Relaxed point defects in Cd2Ge2AsP3 (C2)

Each is one defect in a periodic cell, named by the atoms that it adds and removes. Nearby atoms may have rearranged, and its site needn't be the most stable one. Unless it was free, the lattice is the bulk crystal's, which may come from another functional.

Ge in place of one As atom (As5Cd12Ge13P18, charge +1), relaxed in r2SCAN:
48
Lattice="3.4772 -8.6948 5.157 3.4772 8.6948 5.157 -5.4028 0 10.3418" pbc="T T T"
P 1.159 -1.481 3.667
P 1.278 4.326 3.852
Cd -0.779 0.027 4.36
Ge 2.98 -4.936 5.517
Cd 1.457 -2.826 5.818
Cd 1.575 2.831 5.923
P -0.424 1.369 6.564
Ge 3.974 -0.123 7.123
Ge 4.016 5.685 7.144
Ge 4.41 -5.791 7.247
P 2.173 -6.708 7.29
P 2.099 -1.339 7.74
P 2.116 4.479 7.781
Ge 0.228 -5.775 8.289
Ge 0.227 -0.09 8.324
Ge 0.207 5.695 8.379
P 4.616 1.287 8.846
P -1.536 -1.502 8.878
P -1.578 4.209 8.868
Cd 2.721 -2.916 9.644
Cd 2.762 2.871 9.649
Cd -3.399 0.057 9.693
As 0.761 -4.547 10.31
As 0.818 1.209 10.299
As 0.729 7.094 10.284
Cd -1.216 -2.939 10.998
Cd 5.027 -0.076 11.006
Cd -1.034 2.9 11.02
P 3.002 4.359 11.746
P 3.101 -1.543 11.801
P -2.913 1.346 11.863
Ge 1.27 -5.909 12.254
Ge 1.327 -0.101 12.279
Ge 1.271 5.8 12.282
P -0.595 -7.149 12.909
P -0.549 -1.379 12.92
P -0.556 4.516 12.93
Ge -2.484 -5.964 13.602
Ge -2.385 -0.119 13.584
Ge -2.394 5.756 13.608
P 1.976 1.403 13.965
Cd 0.067 2.916 14.832
Cd 0.12 -2.864 14.865
As -1.873 1.23 15.518
As -1.835 7.071 15.554
Cd 2.232 0.011 16.127
P 0.357 -1.565 17.002
P 0.378 4.229 17.039

Ge in place of one As atom (As11Cd24Ge25P36, charge -1), relaxed in r2SCAN:
96
Lattice="0.7758 8.6948 10.3279 -0.7758 8.6948 -10.3279 -12.3572 5.7965 0.0278" pbc="T T T"
P -2.112 10.28 -7.725
P -8.309 13.163 -7.716
Ge -4.005 11.51 -7.136
Ge -10.196 14.401 -7.114
P -5.789 10.079 -6.619
P -11.975 12.967 -6.595
Cd -1.541 8.686 -5.829
Cd -7.712 11.574 -5.811
As -3.479 7.025 -5.154
As -3.472 12.83 -5.166
As -9.66 9.927 -5.132
As -9.649 15.725 -5.149
Cd -5.416 8.687 -4.482
Cd -5.426 14.477 -4.494
Cd -11.588 17.387 -4.467
Cd -11.615 11.579 -4.448
P -1.166 4.261 -3.705
P -7.331 7.18 -3.675
P -1.143 10.076 -3.693
P -7.343 12.975 -3.679
Ge -2.926 5.709 -3.19
Ge -9.123 8.604 -3.164
Ge -2.926 11.514 -3.199
Ge -9.123 14.418 -3.179
P -4.818 4.479 -2.562
P -11.015 7.377 -2.571
P -4.811 10.283 -2.575
P -4.836 16.063 -2.578
P -10.99 13.176 -2.546
P -10.999 18.976 -2.545
Ge -6.707 5.719 -1.952
Ge -0.536 8.604 -1.971
Ge -6.707 11.506 -1.966
Ge -0.53 14.424 -1.969
Ge -6.713 17.313 -1.953
Ge -0.522 2.855 -1.927
P -2.325 7.183 -1.467
P -8.487 10.086 -1.456
P -2.308 12.98 -1.471
P -8.493 15.878 -1.451
Cd -4.197 2.885 -0.654
Cd -4.241 8.68 -0.663
Cd -4.232 14.482 -0.66
Cd -10.409 5.821 -0.64
Cd -10.446 11.546 -0.641
Cd -10.417 17.375 -0.638
Ge 0 4.194 -0.001
As -6.192 7.033 0.022
As -0.001 9.919 0
As -6.178 12.826 0.007
As 0.001 15.743 0.002
As -6.168 18.632 0.013
Cd -1.909 5.753 0.67
Cd -8.159 8.681 0.684
Cd -1.944 11.58 0.664
Cd -8.122 14.484 0.688
Cd -1.945 17.418 0.671
Cd -8.123 20.282 0.686
P -3.866 4.291 1.483
P -10.056 7.172 1.519
P -3.866 10.077 1.476
P -10.029 12.978 1.494
P -3.858 15.881 1.472
P -10.042 18.772 1.496
Ge -5.653 5.705 1.987
Ge -11.831 8.654 1.953
Ge -5.647 11.513 1.979
Ge -11.818 14.4 1.998
Ge -5.641 17.314 1.985
Ge -11.824 20.215 1.996
P -1.362 7.38 2.578
P -7.533 10.277 2.593
P -1.354 13.175 2.573
P -7.526 16.075 2.602
Ge -3.236 8.621 3.203
Ge -9.425 11.511 3.218
Ge -3.236 14.418 3.196
Ge -9.417 17.312 3.223
P -5.019 7.181 3.701
P -11.186 10.064 3.731
P -5.016 12.978 3.703
P -11.202 15.875 3.718
Cd -0.741 5.781 4.477
Cd -6.937 8.689 4.504
Cd -0.764 11.586 4.493
Cd -6.935 14.482 4.517
As -2.71 9.93 5.175
As -8.877 12.825 5.185
Cd -4.643 11.593 5.851
Cd -10.82 14.485 5.857
P -0.387 7.173 6.624
P -6.563 10.078 6.648
Ge -2.17 8.608 7.143
Ge -8.341 11.519 7.159
P -1.524 10.072 8.838
P -7.719 12.985 8.881

Ge in place of one As atom (As11Cd24Ge25P36, atomic moments summing to 0.5 μB), relaxed in r2SCAN:
96
Lattice="0.7758 8.6948 10.3279 -0.7758 8.6948 -10.3279 -12.3572 5.7965 0.0278" pbc="T T T"
P -2.111 10.259 -7.731
P -8.272 13.161 -7.729
Ge -3.989 11.501 -7.129
Ge -10.169 14.398 -7.116
P -5.785 10.082 -6.633
P -11.959 12.969 -6.609
Cd -1.523 8.673 -5.824
Cd -7.706 11.571 -5.813
As -3.48 7.03 -5.165
As -3.478 12.827 -5.162
As -9.654 15.728 -5.151
As -9.658 9.932 -5.137
Cd -5.424 8.688 -4.493
Cd -11.618 11.573 -4.471
Cd -5.428 14.472 -4.489
Cd -11.596 17.382 -4.455
P -1.169 4.26 -3.716
P -7.34 7.186 -3.672
P -1.166 10.081 -3.696
P -7.348 12.966 -3.676
Ge -2.939 5.701 -3.21
Ge -9.142 8.603 -3.173
Ge -2.95 11.516 -3.19
Ge -9.115 14.42 -3.183
P -4.826 4.477 -2.569
P -11.017 7.36 -2.57
P -4.844 10.275 -2.571
P -11.009 13.19 -2.579
P -4.838 16.06 -2.576
P -11.003 18.97 -2.544
Ge -0.541 2.819 -1.968
Ge -6.714 5.716 -1.958
Ge -0.536 8.629 -1.977
Ge -0.535 14.415 -1.97
Ge -6.714 17.311 -1.959
Ge -6.741 11.511 -1.943
P -2.324 7.192 -1.499
P -2.317 12.977 -1.47
P -8.494 15.876 -1.45
P -8.548 10.075 -1.434
Cd -4.226 2.871 -0.67
Cd -4.242 8.687 -0.659
Cd -4.233 14.48 -0.662
Cd -10.415 5.793 -0.643
Cd -10.439 11.663 -0.63
Cd -10.411 17.379 -0.638
As -6.179 7.031 0.011
Ge -12.356 9.942 0.027
As -0.002 9.931 0
As -6.18 12.828 0.017
As -0.002 15.729 -0.001
As -6.181 18.625 0.013
Cd -1.918 5.869 0.657
Cd -8.133 8.671 0.697
Cd -1.95 11.587 0.666
Cd -8.115 14.492 0.69
Cd -1.945 17.391 0.668
Cd -8.128 20.28 0.685
P -3.803 4.275 1.46
P -10.038 7.16 1.506
P -3.863 10.077 1.477
P -10.03 12.988 1.523
P -3.861 15.874 1.47
P -10.042 18.772 1.495
Ge -5.61 5.713 1.969
Ge -11.812 8.614 1.992
Ge -5.646 11.512 1.986
Ge -11.819 14.424 2.003
Ge -5.641 17.308 1.979
Ge -11.823 20.21 1.993
P -1.343 7.393 2.608
P -7.528 10.271 2.599
P -1.354 13.175 2.574
P -7.528 16.076 2.609
Ge -3.238 8.626 3.209
Ge -9.418 11.499 3.234
Ge -3.239 14.414 3.192
Ge -9.416 17.317 3.22
P -5.008 7.176 3.7
P -11.186 10.058 3.741
P -5.017 12.978 3.706
P -11.195 15.883 3.723
Cd -0.74 5.772 4.499
Cd -6.932 8.68 4.508
Cd -0.766 11.583 4.481
Cd -6.936 14.482 4.52
As -2.705 9.933 5.178
As -8.877 12.825 5.19
Cd -4.65 11.587 5.844
Cd -10.83 14.474 5.849
P -0.389 7.172 6.631
P -6.566 10.074 6.647
Ge -2.176 8.601 7.137
Ge -8.345 11.511 7.159
P -1.539 10.061 8.845
P -7.72 12.979 8.878
